Relaxed surfaces of SiN2 (Pa-3)

Miller indices refer to the conventional cell with roughly a = 4.4 Å. A slab's termination, or an adsorbate's site, needn't be the most stable one. Unless it was free, the lattice is the bulk crystal's, which may come from another functional.

A (100) slab (24 N and 12 Si atoms), relaxed in r2SCAN:
36
Lattice="4.44 0 0 0 4.44 0 0 0 25.6699" pbc="T T F"
N 1.745 1.709 6.845
N 0.475 3.929 6.845
Si 2.125 0.039 7.338
Si 0.095 2.259 7.338
N 3.999 0.428 7.569
N 2.661 2.648 7.569
N 1.794 0.431 9.097
N 0.426 2.651 9.097
Si 4.428 0.013 9.488
Si 2.232 2.233 9.488
N 4.015 1.799 9.933
N 2.645 4.019 9.933
N 1.798 1.803 11.295
N 0.422 4.023 11.295
Si 2.218 0.007 11.728
Si 0.002 2.227 11.728
N 4.015 0.431 12.15
N 2.645 2.651 12.15
N 1.795 0.431 13.52
N 0.425 2.651 13.52
Si 4.438 0.007 13.942
Si 2.222 2.227 13.942
N 4.018 1.803 14.374
N 2.642 4.023 14.374
N 1.795 1.799 15.737
N 0.425 4.019 15.737
Si 2.208 0.013 16.182
Si 0.012 2.233 16.182
N 4.014 0.431 16.573
N 2.646 2.651 16.573
N 1.779 0.428 18.101
N 0.441 2.648 18.101
Si 4.345 0.039 18.332
Si 2.315 2.259 18.332
N 3.965 1.709 18.825
N 2.695 3.929 18.825
